Relaxed structures: P4/mmm NbRu(101) on Pnma BaSi2O5(100)

5 cells of NbRu(101) on 2 of BaSi2O5(100), with [10-1] along [001]; the film is strained by +0.8% and +0.5% in the plane and −0.8% along its normal. The learned potential PET-MAD placed the film on the substrate, for up to three pairs of terminations. DFT then relaxed up to 6 Å on each side of the interface, with the rest of the substrate held and the rest of the film rigid, and the same atoms of each slab alone.

The interface (12 Ba, 30 Nb, 60 O, 30 Ru and 24 Si atoms), relaxed in r2SCAN+rVV10:
156
Lattice="4.5807 0 0 0 15.316 0 0 0 46.08" pbc="T T F"
Ba 3.262 1.917 7.038
Ba 3.262 9.575 7.038
O 1.184 0.407 7.384
O 1.185 3.424 7.387
O 1.184 8.065 7.384
O 1.185 11.082 7.387
O 0.204 5.745 8.359
O 0.204 13.403 8.359
Si 0.653 4.213 8.642
Si 0.653 7.277 8.641
Si 0.653 11.871 8.642
Si 0.653 14.935 8.641
O 3.881 0.405 9.169
O 3.877 3.428 9.168
O 3.881 8.063 9.169
O 3.877 11.086 9.168
O 1.588 4.273 9.993
O 1.592 7.214 9.989
O 1.588 11.931 9.993
O 1.592 14.872 9.989
Si 2.921 0.359 10.492
Si 2.919 3.472 10.492
Si 2.921 8.017 10.492
Si 2.919 11.13 10.492
O 2.478 1.915 10.772
O 2.478 9.573 10.772
O 3.498 4.107 11.813
O 3.498 7.38 11.813
O 3.498 11.765 11.813
O 3.498 15.038 11.813
Ba 0.996 5.743 12.383
Ba 0.996 13.402 12.383
Ba 3.584 1.914 13.558
Ba 3.584 9.572 13.558
O 1.083 0.278 14.128
O 1.083 3.551 14.128
O 1.083 7.936 14.128
O 1.083 11.209 14.128
O 2.148 5.743 15.15
O 2.148 13.402 15.15
Si 1.669 4.201 15.444
Si 1.669 7.286 15.444
Si 1.669 11.859 15.444
Si 1.669 14.944 15.444
O 2.99 0.453 15.94
O 2.99 3.376 15.94
O 2.99 8.111 15.94
O 2.99 11.034 15.94
O 0.7 4.282 16.76
O 0.7 7.205 16.76
O 0.7 11.94 16.76
O 0.7 14.863 16.76
Si 3.959 0.372 17.256
Si 3.959 3.457 17.256
Si 3.959 8.03 17.256
Si 3.959 11.115 17.256
O 4.438 1.914 17.55
O 4.438 9.572 17.55
O 3.373 4.107 18.572
O 3.373 7.38 18.572
O 3.373 11.765 18.572
O 3.373 15.038 18.572
Ba 1.294 5.743 19.142
Ba 1.294 13.402 19.142
Ba 3.287 1.914 20.317
Ba 3.287 9.572 20.317
O 1.102 7.952 20.786
O 1.102 11.194 20.786
O 1.144 0.385 20.887
O 1.144 3.445 20.886
O 0.631 5.683 22.096
O 0.631 13.463 22.097
Si 1.163 7.225 22.186
Si 1.164 11.922 22.186
Si 0.709 4.044 22.279
Si 0.709 15.103 22.279
O 3.804 0.303 22.728
O 3.803 3.527 22.727
O 2.663 7.082 22.827
O 2.664 12.065 22.826
O 0.384 7.991 23.396
O 2.899 9.573 23.398
O 0.385 11.155 23.396
O 1.516 0.139 23.659
O 1.516 3.692 23.659
Si 3.412 8.107 23.87
Si 3.412 11.04 23.87
Si 3.045 0.393 24.198
Si 3.045 3.439 24.197
O 3.199 1.916 24.779
Ba 1.06 5.979 25.212
Ba 1.06 13.167 25.211
O 3.393 4.563 25.271
O 3.393 14.585 25.273
O 3.254 7.711 25.385
O 3.254 11.437 25.385
Nb 3.311 8.015 27.563
Nb 3.311 11.136 27.563
Nb 3.33 1.918 27.702
Nb 3.337 4.849 27.68
Nb 3.337 14.303 27.678
Ru 1.036 9.576 27.946
Ru 1.046 0.406 28.02
Ru 1.046 3.429 28.021
Ru 1.037 6.484 28.03
Ru 1.037 12.667 28.03
Ru 3.317 0.393 30.006
Ru 3.317 3.443 30.006
Nb 1.03 4.98 30.046
Ru 3.315 6.517 29.99
Nb 1.031 8.058 29.984
Ru 3.316 9.576 29.968
Nb 1.031 11.094 29.984
Ru 3.315 12.635 29.99
Nb 1.03 14.171 30.045
Nb 1.03 1.918 30.054
Ru 1.052 6.527 32.14
Ru 1.055 9.576 32.127
Ru 1.052 12.625 32.139
Ru 1.046 0.381 32.155
Ru 1.046 3.455 32.156
Nb 3.365 8.052 32.323
Nb 3.365 11.1 32.322
Nb 3.357 1.918 32.379
Nb 3.36 4.998 32.356
Nb 3.36 14.154 32.356
Ru 3.914 0.387 34.502
Nb 1.624 1.918 34.502
Ru 3.914 3.45 34.502
Nb 1.624 4.982 34.502
Ru 3.914 6.513 34.502
Nb 1.624 8.045 34.502
Ru 3.914 9.576 34.502
Nb 1.624 11.108 34.502
Ru 3.914 12.64 34.502
Nb 1.624 14.171 34.502
Nb 3.972 1.92 36.736
Nb 3.972 4.983 36.736
Nb 3.972 8.046 36.736
Nb 3.972 11.11 36.736
Nb 3.972 14.173 36.736
Ru 1.695 0.389 36.809
Ru 1.695 3.452 36.809
Ru 1.695 6.515 36.809
Ru 1.695 9.578 36.809
Ru 1.695 12.642 36.809
Ru 3.989 0.389 38.791
Ru 3.989 3.452 38.791
Ru 3.989 6.515 38.791
Ru 3.989 9.579 38.791
Ru 3.989 12.642 38.791
Nb 1.685 1.922 39.016
Nb 1.685 4.986 39.016
Nb 1.685 8.049 39.016
Nb 1.685 11.112 39.016
Nb 1.685 14.175 39.016

The strained slab of P4/mmm NbRu(101) alone (30 Nb and 30 Ru atoms), relaxed in r2SCAN+rVV10:
60
Lattice="4.5807 0 0 0 15.316 0 0 0 25.6" pbc="T T F"
Nb 3.34 1.926 7.147
Nb 3.341 4.989 7.147
Nb 3.341 8.052 7.148
Nb 3.34 11.114 7.147
Nb 3.339 14.178 7.146
Ru 1.027 0.392 7.374
Ru 1.027 3.455 7.375
Ru 1.029 6.519 7.376
Ru 1.028 9.582 7.375
Ru 1.026 12.645 7.374
Ru 3.288 0.394 9.291
Ru 3.289 3.457 9.292
Ru 3.291 6.52 9.292
Ru 3.289 9.584 9.292
Ru 3.287 12.647 9.291
Nb 1.054 1.925 9.479
Nb 1.054 4.989 9.479
Nb 1.055 8.053 9.48
Nb 1.053 11.116 9.478
Nb 1.052 14.178 9.477
Nb 3.802 1.92 11.593
Nb 3.802 4.984 11.594
Nb 3.801 8.047 11.593
Nb 3.803 11.11 11.594
Nb 3.805 14.173 11.594
Ru 1.574 0.39 11.823
Ru 1.574 3.453 11.822
Ru 1.574 6.517 11.822
Ru 1.573 9.582 11.822
Ru 1.576 12.644 11.822
Ru 3.883 0.389 13.929
Nb 1.593 1.92 13.929
Ru 3.883 3.452 13.929
Nb 1.593 4.984 13.929
Ru 3.883 6.515 13.929
Nb 1.593 8.047 13.929
Ru 3.883 9.578 13.929
Nb 1.593 11.11 13.929
Ru 3.883 12.642 13.929
Nb 1.593 14.173 13.929
Ru 1.664 0.391 16.235
Nb 3.942 1.922 16.163
Ru 1.664 3.454 16.235
Nb 3.942 4.985 16.163
Ru 1.664 6.517 16.235
Nb 3.942 8.048 16.163
Ru 1.664 9.58 16.235
Nb 3.942 11.112 16.163
Ru 1.664 12.643 16.235
Nb 3.942 14.175 16.163
Ru 3.958 0.391 18.218
Ru 3.958 3.454 18.218
Ru 3.958 6.517 18.218
Ru 3.958 9.581 18.218
Ru 3.958 12.644 18.218
Nb 1.655 1.924 18.443
Nb 1.655 4.987 18.443
Nb 1.655 8.051 18.443
Nb 1.655 11.114 18.443
Nb 1.655 14.177 18.443
